Relaxed point defects in ZnHfO3 (R3c)

Each is one defect in a periodic cell, named by the atoms that it adds and removes. Nearby atoms may have rearranged, and its site needn't be the most stable one. Unless it was free, the lattice is the bulk crystal's, which may come from another functional.

Hf in place of one Zn atom (Hf39O114Zn37, charge +2), loosely relaxed in r2SCAN:
190
Lattice="7.9238 10.6745 4.7759 13.2063 -1.5249 -4.7759 -5.2825 12.1994 -4.7759" pbc="T T T"
Hf 5.252 9.107 -7.203
Hf 10.617 9.144 -7.203
Hf 7.903 13.772 -7.204
O 11.439 4.411 -6.16
O 8.693 6.189 -6.164
O 6.328 7.705 -6.152
O 0.743 10.761 -6.16
O 11.293 10.777 -6.153
O 3.655 12.251 -6.164
O 6.15 13.54 -6.153
O 11.423 13.582 -6.164
O 11.59 16.85 -6.16
O 11.583 7.706 -6.148
O 3.524 8.989 -6.149
O 8.803 9.039 -6.121
O 6.068 10.73 -6.121
O 8.9 12.253 -6.121
O 8.665 15.327 -6.149
Zn 5.275 6.102 -5.531
Zn 10.597 6.097 -5.519
Zn 2.623 10.648 -5.519
Zn 13.208 10.666 -5.531
Zn 5.289 15.254 -5.531
Zn 10.552 15.278 -5.519
Hf 7.924 10.674 -5.348
Hf 10.552 3.063 -4.793
Hf 7.936 7.509 -4.78
Hf 2.651 7.617 -4.779
Hf 13.208 7.636 -4.779
Hf 0.018 12.203 -4.793
Hf 5.177 12.246 -4.781
Hf 10.659 12.267 -4.78
Hf 7.913 16.769 -4.779
Hf 13.201 16.756 -4.793
O 12.463 0.075 -3.751
O 9.536 1.608 -3.769
O 14.822 1.587 -3.757
O 7.048 2.888 -3.759
O 12.326 2.901 -3.763
O 4.536 4.667 -3.762
O 9.812 4.677 -3.774
O 15.095 4.661 -3.769
O 1.623 6.173 -3.765
O 12.174 6.185 -3.775
O -0.87 7.471 -3.768
O 4.437 7.463 -3.782
O 9.688 7.49 -3.756
O 14.972 7.468 -3.765
O -3.395 9.244 -3.757
O 1.911 9.238 -3.775
O 7.235 9.278 -3.842
O 12.448 9.26 -3.783
O -1.009 10.748 -3.763
O 4.284 10.738 -3.757
O 14.82 10.744 -3.762
O 9.478 10.776 -3.842
O -3.525 12.043 -3.75
O 1.785 12.038 -3.774
O 7.059 11.97 -3.842
O -0.734 13.811 -3.769
O 9.8 13.795 -3.757
O 15.105 13.809 -3.76
O 1.618 15.325 -3.76
O 6.886 15.299 -3.783
O 12.174 15.308 -3.774
O 4.415 16.612 -3.761
O 9.686 16.6 -3.775
O 14.969 16.604 -3.768
O 7.177 18.382 -3.766
O 12.455 18.374 -3.763
O 9.547 19.89 -3.768
O 14.834 19.905 -3.751
O 12.344 21.192 -3.757
O 6.91 6.15 -3.747
O 12.349 12.058 -3.747
O 4.513 13.815 -3.748
Zn 10.559 0.019 -3.203
Zn -2.621 13.72 -3.203
Zn 15.834 18.284 -3.203
Zn 2.639 4.572 -3.139
Zn 7.93 4.55 -3.097
Zn 13.203 4.599 -3.142
Zn 0.023 9.14 -3.142
Zn 5.298 9.14 -3.131
Zn 15.852 9.148 -3.139
Zn 10.566 9.167 -3.13
Zn 2.617 13.731 -3.097
Zn 7.908 13.716 -3.131
Zn 13.225 13.742 -3.097
Zn 5.282 18.303 -3.139
Zn 10.547 18.283 -3.142
Hf 7.911 1.527 -2.404
Hf 0.003 6.105 -2.395
Hf 5.269 6.094 -2.38
Hf 10.566 6.105 -2.389
Hf 15.841 6.099 -2.395
Hf 2.646 10.671 -2.389
Hf 13.217 10.665 -2.38
Hf 10.56 15.247 -2.389
Hf 15.851 15.237 -2.404
Hf 0.009 15.258 -2.404
Hf 5.285 15.263 -2.38
Hf 7.927 19.818 -2.395
Hf 7.924 10.674 -2.266
O 3.662 0.074 -1.372
O 6.153 1.37 -1.38
O 3.382 3.136 -1.378
O 8.673 3.127 -1.374
O 1.021 4.648 -1.379
O 11.588 4.647 -1.387
O 6.307 4.652 -1.372
O 3.51 5.945 -1.372
O 8.799 5.934 -1.376
O 14.076 5.926 -1.382
O 0.736 7.72 -1.382
O 6.038 7.739 -1.414
O 11.315 7.713 -1.379
O 16.594 7.709 -1.38
O 3.664 9.219 -1.378
O 8.941 9.208 -1.386
O 14.226 9.216 -1.371
O 0.872 10.514 -1.388
O 6.146 10.526 -1.386
O 11.408 10.508 -1.414
O 16.723 10.51 -1.378
O 3.381 12.286 -1.376
O 8.685 12.288 -1.386
O 13.948 12.285 -1.373
O 19.234 12.284 -1.372
O 1.013 13.799 -1.373
O 6.325 13.775 -1.414
O 11.591 13.802 -1.375
O 16.866 13.793 -1.38
O 3.516 15.085 -1.373
O 8.793 15.091 -1.379
O 14.085 15.097 -1.374
O 0.752 16.86 -1.38
O 6.035 16.861 -1.372
O 11.311 16.861 -1.388
O 3.666 18.377 -1.378
O 8.959 18.376 -1.382
O 0.875 19.664 -1.373
O 6.157 19.665 -1.38
Zn 0.003 3.047 -0.785
Zn 5.278 3.057 -0.752
Zn 2.625 7.628 -0.752
Zn 13.212 7.609 -0.752
Zn 18.49 7.628 -0.784
Zn 15.843 12.191 -0.751
Zn 2.65 16.774 -0.751
Zn 7.935 16.786 -0.752
Zn 5.279 21.347 -0.784
Zn 7.915 7.602 -0.722
Zn 5.267 12.218 -0.722
Zn 10.589 12.203 -0.722
Hf 2.637 4.577 -0.006
Hf 7.93 4.571 0.001
Hf 5.266 9.138 0.005
Hf 10.583 9.14 0.005
Hf 15.848 9.144 -0.006
Hf 2.635 13.721 0.001
Hf 7.923 13.744 0.005
Hf 13.207 13.731 0.001
Hf 5.287 18.301 -0.006
O 4.405 4.414 1.008
O 7.174 6.189 1.002
O 4.26 7.692 1.008
O 9.54 7.699 1.002
O 7.049 8.992 1
O 12.338 8.992 1.008
O 4.54 10.762 1.002
O 9.818 10.758 0.999
O 15.105 10.757 1.008
O 6.904 12.272 0.999
O 12.183 12.267 1.003
O 4.415 13.567 1.003
O 9.692 13.561 1.003
O 7.174 15.338 1.008
O 4.262 16.851 1.008
Zn 5.28 6.097 1.636
Zn 7.924 10.674 1.647
Zn 13.211 10.673 1.637
Zn 5.282 15.253 1.636
Hf 7.92 7.621 2.38
Hf 5.281 12.203 2.38
Hf 10.57 12.198 2.38
O 8.666 9.234 3.395
O 6.305 10.752 3.395
O 8.8 12.037 3.395
Hf 7.924 10.674 4.756

One Zn vacancy (Hf38O114Zn37, charge -2), relaxed in r2SCAN:
189
Lattice="7.9238 10.6745 4.7759 13.2063 -1.5249 -4.7759 -5.2825 12.1994 -4.7759" pbc="T T T"
Hf 7.924 10.674 -9.53
Hf 5.301 9.165 -7.157
Hf 10.542 9.157 -7.159
Hf 7.927 13.698 -7.157
O 8.821 8.797 -6.255
O 5.851 10.833 -6.254
O 9.098 12.389 -6.253
O 11.434 4.416 -6.155
O 11.606 7.683 -6.174
O 3.492 8.978 -6.174
O 0.751 10.761 -6.153
O 8.672 15.358 -6.174
O 11.585 16.841 -6.151
O 8.645 6.108 -6.1
O 6.27 7.705 -6.126
O 11.321 10.724 -6.125
O 3.611 12.328 -6.103
O 6.18 13.59 -6.125
O 11.514 13.579 -6.104
Zn 5.292 6.092 -5.511
Zn 10.542 6.111 -5.537
Zn 2.664 10.685 -5.537
Zn 13.207 10.685 -5.513
Zn 5.273 15.244 -5.51
Zn 10.564 15.22 -5.539
Hf 10.57 3.035 -4.777
Hf 2.635 7.628 -4.791
Hf 13.205 7.615 -4.791
Hf 7.92 7.723 -4.802
Hf 10.483 12.146 -4.802
Hf -0.011 12.201 -4.775
Hf 5.368 12.153 -4.802
Hf 7.931 16.776 -4.792
Hf 13.214 16.78 -4.775
O 12.453 0.097 -3.777
O 9.556 1.581 -3.75
O 14.81 1.625 -3.819
O 7.047 2.897 -3.785
O 12.334 2.899 -3.777
O 9.823 4.646 -3.757
O 4.531 4.653 -3.77
O 15.108 4.666 -3.779
O 1.61 6.173 -3.779
O 6.884 6.181 -3.788
O 12.189 6.168 -3.763
O -0.872 7.456 -3.778
O 4.383 7.467 -3.751
O 9.689 7.459 -3.768
O 14.978 7.456 -3.778
O -3.356 9.234 -3.819
O 1.888 9.232 -3.762
O 12.469 9.209 -3.751
O -1.015 10.741 -3.777
O 14.832 10.744 -3.771
O 4.255 10.751 -3.77
O -3.501 12.039 -3.776
O 1.754 12.047 -3.754
O 12.332 12.017 -3.787
O -0.766 13.807 -3.752
O 4.554 13.817 -3.785
O 9.825 13.811 -3.77
O 15.095 13.801 -3.782
O 1.628 15.321 -3.783
O 6.918 15.342 -3.751
O 12.198 15.329 -3.753
O 4.407 16.62 -3.772
O 9.693 16.621 -3.762
O 14.982 16.633 -3.75
O 7.183 18.392 -3.78
O 12.452 18.381 -3.777
O 9.535 19.899 -3.779
O 14.818 19.885 -3.777
O 12.316 21.162 -3.818
O 7.135 9.172 -3.658
O 9.617 10.741 -3.658
O 7.017 12.106 -3.657
Zn 7.915 4.596 -3.216
Zn 2.67 13.725 -3.178
Zn 13.191 13.696 -3.178
Zn 10.555 -0.044 -3.097
Zn 2.638 4.585 -3.137
Zn 13.215 4.566 -3.142
Zn -0.012 9.145 -3.142
Zn 5.247 9.15 -3.103
Zn 10.58 9.118 -3.103
Zn 15.839 9.14 -3.136
Zn -2.673 13.755 -3.097
Zn 7.943 13.752 -3.104
Zn 5.293 18.295 -3.139
Zn 10.569 18.31 -3.142
Zn 15.89 18.311 -3.098
Hf 7.923 10.673 -2.475
Hf 7.924 1.533 -2.383
Hf -0.007 6.095 -2.399
Hf 5.298 6.103 -2.407
Hf 10.558 6.093 -2.401
Hf 15.855 6.094 -2.399
Hf 2.638 10.682 -2.403
Hf 13.193 10.682 -2.409
Hf 0.009 15.245 -2.385
Hf 5.279 15.232 -2.409
Hf 10.572 15.247 -2.404
Hf 15.84 15.242 -2.385
Hf 7.924 19.831 -2.399
O 3.66 0.066 -1.378
O 6.141 1.371 -1.381
O 3.396 3.134 -1.378
O 8.668 3.153 -1.389
O 1.028 4.654 -1.394
O 6.299 4.652 -1.377
O 11.578 4.651 -1.368
O 3.515 5.94 -1.397
O 14.082 5.948 -1.387
O 8.796 5.958 -1.377
O 0.753 7.703 -1.387
O 11.305 7.712 -1.381
O 16.585 7.711 -1.394
O 3.667 9.227 -1.381
O 8.948 9.234 -1.351
O 14.226 9.221 -1.396
O 0.88 10.519 -1.368
O 6.164 10.506 -1.352
O 16.715 10.522 -1.379
O 3.402 12.279 -1.381
O 8.658 12.28 -1.352
O 13.947 12.281 -1.383
O 19.243 12.284 -1.379
O 1.042 13.79 -1.391
O 11.575 13.785 -1.381
O 16.869 13.781 -1.377
O 3.518 15.087 -1.381
O 8.799 15.082 -1.382
O 14.064 15.075 -1.39
O 11.312 16.849 -1.368
O 0.759 16.868 -1.38
O 6.029 16.858 -1.397
O 3.658 18.363 -1.378
O 8.936 18.368 -1.386
O 0.869 19.669 -1.378
O 6.159 19.655 -1.393
O 6.016 7.688 -1.344
O 11.462 10.514 -1.343
O 6.291 13.819 -1.343
Zn 2.648 7.622 -0.763
Zn 7.923 7.645 -0.758
Zn 13.204 7.627 -0.763
Zn 5.3 12.187 -0.76
Zn 10.546 12.188 -0.76
Zn 7.919 16.767 -0.764
Zn 0.013 3.053 -0.72
Zn 5.287 3.055 -0.741
Zn 18.479 7.631 -0.719
Zn 15.836 12.198 -0.739
Zn 2.645 16.765 -0.743
Zn 5.281 21.335 -0.721
Hf 2.652 4.581 -0.016
Hf 7.924 4.585 -0.019
Hf 5.293 9.158 0
Hf 10.551 9.153 0.001
Hf 15.835 9.154 -0.016
Hf 2.65 13.717 -0.013
Hf 7.926 13.708 0
Hf 13.193 13.717 -0.015
Hf 5.283 18.285 -0.018
O 4.415 4.417 1.009
O 7.18 6.188 1.013
O 4.262 7.695 1.01
O 9.549 7.695 1.026
O 7.05 8.991 1.026
O 12.334 8.992 1.011
O 4.531 10.757 1.025
O 9.817 10.76 1.025
O 15.097 10.765 1.007
O 6.901 12.27 1.025
O 12.181 12.271 1.015
O 4.41 13.562 1.016
O 9.692 13.57 1.025
O 7.176 15.334 1.01
O 4.258 16.839 1.007
Zn 5.287 6.102 1.644
Zn 13.203 10.674 1.645
Zn 5.285 15.244 1.644
Zn 7.923 10.673 1.664
Hf 7.925 7.624 2.391
Hf 5.282 12.195 2.392
Hf 10.562 12.199 2.392
O 8.666 9.236 3.404
O 6.306 10.749 3.404
O 8.797 12.035 3.404

Zn in place of one Hf atom (Hf37O114Zn39, charge -2), relaxed in r2SCAN:
190
Lattice="7.9238 10.6745 4.7759 13.2063 -1.5249 -4.7759 -5.2825 12.1994 -4.7759" pbc="T T T"
Zn 7.919 10.67 -9.487
Hf 5.304 9.153 -7.188
Hf 10.551 9.167 -7.188
Hf 7.917 13.702 -7.188
O 11.441 4.431 -6.154
O 11.608 7.691 -6.156
O 3.498 8.975 -6.156
O 0.76 10.75 -6.154
O 8.666 15.357 -6.157
O 11.572 16.841 -6.154
O 8.669 6.173 -6.137
O 6.291 7.699 -6.131
O 8.797 8.996 -6.146
O 11.318 10.748 -6.133
O 6.034 10.757 -6.146
O 3.653 12.28 -6.137
O 8.939 12.269 -6.145
O 6.163 13.575 -6.132
O 11.45 13.571 -6.137
Zn 5.278 6.099 -5.527
Zn 10.565 6.113 -5.534
Zn 2.654 10.667 -5.533
Zn 7.924 10.673 -5.522
Zn 13.209 10.67 -5.527
Zn 10.553 15.242 -5.534
Zn 5.285 15.253 -5.527
Hf 10.585 3.06 -4.784
Hf 2.64 7.625 -4.783
Hf 7.923 7.625 -4.801
Hf 13.207 7.622 -4.783
Hf 0.001 12.177 -4.785
Hf 5.285 12.199 -4.801
Hf 10.565 12.197 -4.804
Hf 7.925 16.775 -4.783
Hf 13.188 16.785 -4.784
O 12.484 0.178 -3.81
O 9.546 1.599 -3.78
O 7.054 2.891 -3.773
O 4.547 4.664 -3.777
O 9.822 4.668 -3.767
O 15.12 4.672 -3.771
O 1.623 6.168 -3.755
O 6.904 6.174 -3.763
O 12.197 6.176 -3.752
O -0.872 7.444 -3.771
O 4.405 7.466 -3.762
O 9.697 7.471 -3.773
O 14.977 7.471 -3.755
O 1.893 9.223 -3.752
O 7.183 9.233 -3.76
O 12.463 9.231 -3.763
O 4.263 10.741 -3.773
O 9.544 10.753 -3.76
O 14.818 10.755 -3.777
O -3.447 11.972 -3.81
O 1.774 12.034 -3.767
O 7.046 12.038 -3.759
O 12.331 12.041 -3.764
O -0.745 13.808 -3.782
O 4.537 13.808 -3.763
O 9.813 13.812 -3.774
O 15.101 13.812 -3.774
O 1.618 15.32 -3.773
O 6.905 15.326 -3.763
O 12.177 15.321 -3.767
O 4.408 16.604 -3.777
O 9.682 16.624 -3.751
O 14.972 16.617 -3.78
O 7.172 18.384 -3.755
O 9.524 19.908 -3.771
O 14.732 19.869 -3.809
O 14.865 1.61 -3.731
O 12.322 2.933 -3.738
O -3.397 9.195 -3.729
O -0.979 10.737 -3.738
O 12.429 18.353 -3.737
O 12.303 21.219 -3.729
Zn 10.631 -0.002 -3.25
Zn -2.674 13.669 -3.265
Zn 15.817 18.356 -3.248
Zn 2.652 4.573 -3.138
Zn 7.927 4.571 -3.143
Zn 13.234 4.582 -3.123
Zn -0.007 9.122 -3.123
Zn 5.29 9.147 -3.131
Zn 10.564 9.157 -3.131
Zn 15.844 9.16 -3.138
Zn 2.638 13.723 -3.143
Zn 7.92 13.72 -3.131
Zn 13.208 13.728 -3.143
Zn 5.276 18.291 -3.138
Zn 10.545 18.319 -3.123
Hf 7.933 1.51 -2.402
Hf 0.007 6.07 -2.384
Hf 5.286 6.101 -2.397
Hf 10.567 6.11 -2.395
Hf 15.87 6.12 -2.384
Hf 2.65 10.668 -2.395
Hf 7.924 10.674 -2.391
Hf 13.203 10.676 -2.397
Hf -0.017 15.25 -2.401
Hf 5.283 15.245 -2.397
Hf 10.555 15.245 -2.395
Hf 15.857 15.264 -2.402
Hf 7.895 19.833 -2.384
O 3.698 0.077 -1.403
O 6.173 1.361 -1.377
O 3.397 3.148 -1.39
O 8.675 3.132 -1.393
O 0.992 4.619 -1.352
O 6.303 4.642 -1.39
O 11.579 4.668 -1.36
O 3.51 5.936 -1.394
O 8.795 5.938 -1.389
O 14.091 5.951 -1.372
O 0.751 7.695 -1.372
O 6.027 7.711 -1.383
O 11.317 7.715 -1.384
O 16.634 7.699 -1.351
O 3.665 9.216 -1.383
O 8.947 9.216 -1.39
O 14.234 9.221 -1.393
O 0.895 10.512 -1.36
O 6.149 10.517 -1.39
O 11.438 10.512 -1.383
O 16.705 10.516 -1.39
O 3.387 12.288 -1.389
O 8.676 12.289 -1.39
O 13.959 12.286 -1.39
O 19.215 12.313 -1.404
O 1.017 13.795 -1.392
O 6.307 13.799 -1.382
O 11.59 13.797 -1.389
O 16.865 13.814 -1.376
O 3.51 15.094 -1.39
O 8.79 15.092 -1.384
O 14.081 15.095 -1.393
O 0.735 16.847 -1.376
O 11.298 16.843 -1.36
O 6.028 16.866 -1.393
O 3.67 18.358 -1.389
O 8.93 18.376 -1.372
O 0.859 19.633 -1.404
O 6.145 19.705 -1.351
Zn 5.286 3.036 -0.756
Zn 15.858 12.208 -0.756
Zn 2.629 16.778 -0.756
Zn -0.033 2.92 -0.704
Zn 2.649 7.619 -0.737
Zn 7.921 7.622 -0.729
Zn 13.208 7.633 -0.737
Zn 18.616 7.659 -0.705
Zn 5.282 12.202 -0.729
Zn 10.569 12.198 -0.729
Zn 7.917 16.77 -0.738
Zn 5.188 21.442 -0.704
Hf 2.629 4.571 -0.013
Hf 7.922 4.57 -0.015
Hf 15.858 9.141 -0.012
Hf 5.299 9.164 0.004
Hf 10.545 9.156 0.004
Hf 2.639 13.728 -0.015
Hf 7.929 13.702 0.004
Hf 13.212 13.724 -0.015
Hf 5.285 18.312 -0.012
O 4.411 4.422 1.003
O 7.171 6.171 0.98
O 4.262 7.705 1.002
O 9.542 7.672 0.98
O 7.054 8.984 0.994
O 12.327 8.988 1.002
O 4.515 10.774 0.98
O 9.823 10.765 0.994
O 15.095 10.758 1.003
O 6.896 12.272 0.995
O 12.201 12.274 0.98
O 4.4 13.578 0.981
O 9.716 13.577 0.98
O 7.184 15.331 1.002
O 4.266 16.842 1.003
Zn 5.29 6.109 1.637
Zn 13.195 10.676 1.637
Zn 5.288 15.238 1.637
Zn 7.926 10.674 1.917
Hf 7.928 7.637 2.383
Hf 5.293 12.189 2.383
Hf 10.552 12.196 2.383
O 8.66 9.207 3.342
O 6.285 10.769 3.343
O 8.826 12.045 3.343
